Relaxed surfaces of CaTiO3 (Pnma)

Miller indices refer to the conventional cell with roughly a = 5.4 Å, b = 7.6 Å, c = 5.4 Å. A slab's termination, or an adsorbate's site, needn't be the most stable one. Unless it was free, the lattice is the bulk crystal's, which may come from another functional.

A (010) slab (12 Ca, 36 O and 12 Ti atoms), relaxed in r2SCAN:
60
Lattice="5.4512 0 0 0 10.7234 0 0 0 26.4557" pbc="T T F"
O 2.868 3.071 7.416
O 0.154 4.984 7.452
Ca 5.26 2.791 7.714
Ca 2.517 5.273 7.732
O 4.019 1.147 9.006
O 1.152 1.46 9.016
O 3.87 6.585 9.04
O 1.282 6.897 9.042
Ti 2.723 2.566 9.137
Ti 5.439 5.493 9.187
Ti 0.008 0.026 9.606
O 4.28 3.862 9.588
O 1.576 4.164 9.601
Ti 2.731 8.023 9.625
O 4.206 9.272 9.777
O 1.468 9.513 9.771
Ca 0.244 2.926 11.193
Ca 2.969 5.204 11.235
O 5.363 0.543 11.334
O 2.625 2.241 11.304
O 5.351 5.736 11.314
O 2.64 7.557 11.334
Ca 2.898 10.671 11.311
Ca 0.168 8.026 11.358
O 4.294 3.796 12.906
O 1.563 4.192 12.89
O 4.252 9.239 12.851
O 1.533 9.579 12.869
Ti 2.736 2.656 13.09
Ti 0 0 13.228
Ti 0 5.362 13.228
Ti 2.716 8.068 13.366
O 1.157 6.928 13.549
O 3.918 1.144 13.586
O 1.199 1.485 13.605
O 3.888 6.531 13.565
Ca 2.553 0.052 15.145
Ca 5.283 2.698 15.098
O 2.811 3.167 15.122
O 0.1 4.987 15.142
O 0.088 10.181 15.122
Ca 2.482 5.519 15.221
O 2.826 8.483 15.152
Ca 5.208 7.797 15.263
O 3.983 1.21 16.685
O 1.246 1.452 16.678
Ti 2.721 2.7 16.831
Ti 5.443 10.697 16.849
O 3.875 6.559 16.855
O 1.171 6.861 16.868
Ti 0.012 5.231 17.268
Ti 2.728 8.158 17.319
O 4.169 3.826 17.414
O 1.581 4.139 17.416
O 4.299 9.264 17.439
O 1.432 9.576 17.45
Ca 2.934 5.451 18.724
Ca 0.191 7.933 18.742
O 5.297 5.739 19.003
O 2.583 7.653 19.04

A (010) slab with Ca2O2 beyond the crystal's formula (8 Ca, 20 O and 6 Ti atoms), relaxed in r2SCAN:
34
Lattice="5.3617 0 0 0 5.4512 0 0 0 26.4557" pbc="T T F"
O 3.031 2.586 7.504
O 5.012 5.312 7.504
Ca 2.769 0.277 7.71
Ca 5.274 3.003 7.71
O 1.084 1.609 9.121
O 1.597 4.335 9.121
Ti 0 0.062 9.36
Ti 2.681 2.788 9.36
O 3.765 1.082 9.672
O 4.277 3.807 9.672
O 0.387 0.097 11.319
O 2.293 2.822 11.319
Ca 5.335 2.504 11.355
Ca 2.708 5.23 11.355
O 3.795 1.136 12.939
O 4.247 3.862 12.939
Ti 0 0 13.228
Ti 2.681 2.726 13.228
O 1.115 1.589 13.516
O 1.566 4.315 13.516
Ca 2.654 0.222 15.101
O 3.068 2.629 15.137
Ca 0.027 2.947 15.101
O 4.974 5.354 15.137
O 1.085 1.644 16.784
O 1.596 4.369 16.784
Ti 2.681 2.663 17.096
Ti 0 5.389 17.096
O 3.765 1.117 17.335
O 4.278 3.842 17.335
Ca 0.088 2.448 18.746
Ca 2.593 5.174 18.746
O 0.35 0.14 18.952
O 2.331 2.865 18.952

A (010) slab with Ti2O4 beyond the crystal's formula (6 Ca, 22 O and 8 Ti atoms), relaxed in r2SCAN:
36
Lattice="5.3617 0 0 0 5.4512 0 0 0 27.0698" pbc="T T F"
O 1.178 1.542 7.562
O 1.503 4.267 7.562
Ti 2.581 2.628 7.92
Ti 0.099 5.354 7.92
O 3.896 1.294 8.083
O 4.147 4.019 8.083
Ca 5.272 2.549 9.569
Ca 2.77 5.274 9.569
O 0.432 0.065 9.728
O 2.248 2.79 9.728
O 3.81 1.11 11.298
O 4.233 3.835 11.298
Ti 5.335 0.079 11.654
Ti 2.708 2.805 11.654
O 1.13 1.521 11.975
O 1.551 4.247 11.975
Ca 2.604 0.248 13.535
O 3.131 2.592 13.535
Ca 0.077 2.974 13.535
O 4.912 5.318 13.535
O 1.13 1.521 15.095
O 1.551 4.247 15.095
Ti 5.335 0.079 15.416
Ti 2.708 2.805 15.416
O 3.81 1.11 15.772
O 4.233 3.835 15.772
O 0.432 0.065 17.342
O 2.248 2.79 17.342
Ca 5.272 2.549 17.501
Ca 2.77 5.274 17.501
O 3.896 1.294 18.987
O 4.147 4.019 18.987
Ti 2.581 2.628 19.15
Ti 0.099 5.354 19.15
O 1.178 1.542 19.507
O 1.503 4.267 19.507

A (010) slab with Ca4O8 beyond the crystal's formula (16 Ca, 44 O and 12 Ti atoms), relaxed in r2SCAN:
72
Lattice="5.3617 0 0 0 10.9023 0 0 0 29.6535" pbc="T T F"
O 3.304 4.074 7.738
O 2.396 3.003 7.983
O 3.087 2.172 8.966
Ca 5.261 3.235 9.016
O 5.143 5.693 9.112
O 2.932 8.185 9.132
O 5.101 10.541 9.108
Ca 2.757 5.759 9.194
Ca 2.815 10.764 9.221
Ca 5.266 8.22 9.339
O 0.982 1.677 10.632
O 1.581 4.297 10.567
Ti 0.019 0.005 10.901
Ti 0.014 5.464 10.948
O 1.123 7.082 10.894
O 1.618 9.818 10.876
Ti 2.579 2.667 11.013
Ti 2.678 8.192 11.01
O 4.222 3.855 11.075
O 3.706 1.08 11.176
O 3.79 6.593 11.29
O 4.265 9.282 11.318
O 2.28 2.825 12.827
O 0.366 0.142 12.922
Ca 5.274 2.495 12.883
Ca 2.72 5.241 12.93
O 0.39 5.501 12.917
Ca 5.333 7.941 12.947
Ca 2.708 10.671 12.929
O 2.296 8.282 12.987
O 3.775 1.139 14.513
O 4.223 3.869 14.498
O 3.803 6.592 14.544
O 4.261 9.296 14.562
Ti 0 0 14.827
Ti 0 5.451 14.827
Ti 2.682 8.189 14.794
Ti 2.68 2.714 14.86
O 1.101 1.606 15.091
O 1.558 4.31 15.109
O 1.587 9.763 15.141
O 1.138 7.034 15.156
Ca 2.654 0.231 16.725
O 3.065 2.621 16.667
Ca 0.028 2.961 16.707
O 4.972 5.401 16.736
Ca 2.641 5.661 16.724
O 4.996 10.761 16.731
O 3.081 8.077 16.827
Ca 0.088 8.407 16.77
O 1.097 1.621 18.336
O 1.571 4.309 18.364
O 1.655 9.822 18.477
Ti 2.684 2.711 18.643
O 1.14 7.048 18.579
Ti 2.783 8.235 18.641
Ti 5.348 5.438 18.706
O 3.744 1.085 18.778
O 4.238 3.821 18.76
Ti 5.343 10.897 18.753
O 4.38 9.226 19.022
O 3.781 6.606 19.087
Ca 0.095 2.683 20.314
Ca 2.546 0.138 20.433
O 0.26 0.361 20.545
O 2.429 2.718 20.521
Ca 2.605 5.143 20.46
O 0.218 5.209 20.542
Ca 0.1 7.668 20.638
O 2.274 8.73 20.688
O 2.966 7.9 21.67
O 2.058 6.829 21.916

A (010) slab with Ti4O6 beyond the crystal's formula (12 Ca, 42 O and 16 Ti atoms, net moment 3.7 μB), relaxed in r2SCAN:
70
Lattice="5.4512 0 0 0 10.7234 0 0 0 27.0698" pbc="T T F"
O 4.098 9.352 7.264
O 1.455 4.134 7.386
O 4.166 3.899 7.688
O 1.246 1.189 7.794
Ti 5.172 0.072 7.908
Ti 2.618 2.783 7.868
Ti 0.027 5.222 7.864
O 1.324 6.994 7.893
Ti 2.923 7.955 7.903
O 4.071 6.615 8.15
O 3.925 1.272 8.251
O 2.819 8.538 9.62
O 0.114 10.208 9.585
O 2.546 3.043 9.67
O 0.226 4.999 9.667
Ca 2.596 5.386 9.715
Ca 2.431 0.138 9.766
Ca 5.223 2.683 9.764
Ca 5.384 7.905 9.755
O 3.929 6.516 11.237
O 3.868 1.118 11.272
O 1.11 1.531 11.305
O 1.223 6.895 11.338
Ti 2.771 8.044 11.645
Ti 2.696 2.66 11.657
Ti 0.031 5.368 11.652
Ti 5.435 10.721 11.66
O 4.284 3.802 11.81
O 4.332 9.153 11.917
O 1.587 9.6 11.889
O 1.56 4.215 11.977
O 5.334 0.404 13.535
O 2.65 2.241 13.535
Ca 0.184 2.747 13.535
Ca 2.936 5.319 13.535
O 5.303 5.761 13.535
O 2.68 7.65 13.535
Ca 0.26 8.089 13.535
Ca 2.937 10.641 13.535
O 1.56 4.215 15.093
O 4.332 9.153 15.153
O 1.587 9.6 15.181
O 4.284 3.802 15.26
Ti 2.696 2.66 15.413
Ti 0.031 5.368 15.418
Ti 2.771 8.044 15.425
Ti 5.435 10.721 15.41
O 1.223 6.895 15.731
O 3.868 1.118 15.798
O 1.11 1.531 15.765
O 3.929 6.516 15.833
Ca 2.431 0.138 17.304
Ca 5.223 2.683 17.306
Ca 5.384 7.905 17.315
O 2.546 3.043 17.4
O 0.226 4.999 17.402
Ca 2.596 5.386 17.354
O 2.819 8.538 17.45
O 0.114 10.208 17.484
O 3.925 1.272 18.819
O 4.071 6.615 18.92
Ti 5.172 0.072 19.162
Ti 2.618 2.783 19.201
Ti 0.027 5.222 19.206
O 1.324 6.994 19.177
Ti 2.923 7.955 19.166
O 1.246 1.189 19.275
O 4.166 3.899 19.382
O 1.455 4.134 19.684
O 4.098 9.352 19.805
